Relaxed point defects in ThAlY3Ge3O14 (R-3m)

Each is one defect in a periodic cell, named by the atoms that it adds and removes. Nearby atoms may have rearranged, and its site needn't be the most stable one. Unless it was free, the lattice is the bulk crystal's, which may come from another functional.

One O vacancy (Al4Ge12O55Th4Y12), relaxed in r2SCAN:
87
Lattice="-7.0752 -4.0848 5.7528 0 8.1697 5.7528 -7.0752 4.0848 -5.7528" pbc="T T T"
O -7.061 4.091 -3.549
Y -6.786 2.074 -2.859
Y -5.355 5.194 -2.871
O -9.19 2.811 -1.935
O -4.941 2.908 -1.856
O -7.07 6.511 -1.837
O -7.055 2.427 -0.462
O -8.503 4.843 -0.493
O -5.647 4.907 -0.429
Ge -3.527 0.032 -0.036
Ge -8.844 3.042 -0.035
Ge -5.295 3.072 0.017
Ge -1.769 3.079 0.03
Ge -7.086 6.106 0.002
Th -3.542 6.13 0.018
O -12.03 1.237 0.405
O -9.168 1.208 0.386
O -4.972 1.217 0.435
O -10.624 3.672 0.405
O -3.542 3.704 0.43
O -2.13 1.263 0.469
O -8.53 7.204 0.512
O -5.651 7.348 0.46
O -6.966 9.912 0.512
O -10.584 -0.36 1.83
O -3.511 -0.423 1.82
O -8.518 3.218 1.83
O -7.047 5.674 1.849
O -4.9 9.393 1.849
O -5.634 3.229 1.863
O -12.716 3.256 1.875
O -1.455 3.29 1.887
O -7.102 0.015 2.157
O -10.611 6.112 2.204
O -3.515 6.114 2.216
Y -8.877 1.04 2.835
Al -10.572 -2.027 2.867
Y -7.169 -2.015 2.883
Y -1.825 0.91 2.856
Y -5.377 1.089 2.883
Al -7.068 4.042 2.867
Y -10.713 4.083 2.882
Y -3.462 4.067 2.906
Al -0.035 4.105 2.934
Y -8.727 6.882 2.893
Y -5.275 7.13 2.896
Y -1.716 7.092 2.906
Al -3.684 -1.958 2.954
O -3.546 1.997 3.534
O -7.104 8.186 3.48
O -10.625 2.05 3.568
O -10.567 8.596 3.818
O -9.155 -1.208 3.902
O -5.048 -1.17 3.893
O -7.069 2.406 3.902
O -12.711 4.91 3.916
O -8.527 4.867 3.897
O -5.716 4.961 3.886
O -3.617 8.596 3.886
O -1.452 4.923 3.989
O -3.661 4.351 5.206
O -2.061 7.122 5.206
O -8.517 0.832 5.327
O -10.611 4.48 5.324
O -9.166 6.939 5.291
O -4.954 6.945 5.304
O -11.983 6.985 5.26
O -7.087 -1.638 5.352
O -5.663 0.829 5.352
Th -3.53 2.04 5.743
Ge -5.329 5.081 5.717
Ge -10.594 8.18 5.717
Th -7.065 8.164 5.712
Ge -5.328 -1.009 5.764
Ge -7.089 2.035 5.783
Ge -12.369 5.126 5.755
Ge -8.845 5.092 5.77
Ge -1.858 5.158 5.9
O -8.516 3.258 6.183
O -5.696 3.256 6.222
O -7.078 5.74 6.187
O -7.115 1.657 7.64
O -9.151 5.307 7.615
O -4.927 5.295 7.573
Y -5.238 3.168 8.609
O -7.04 4.115 9.287
Th -7.069 4.079 11.495
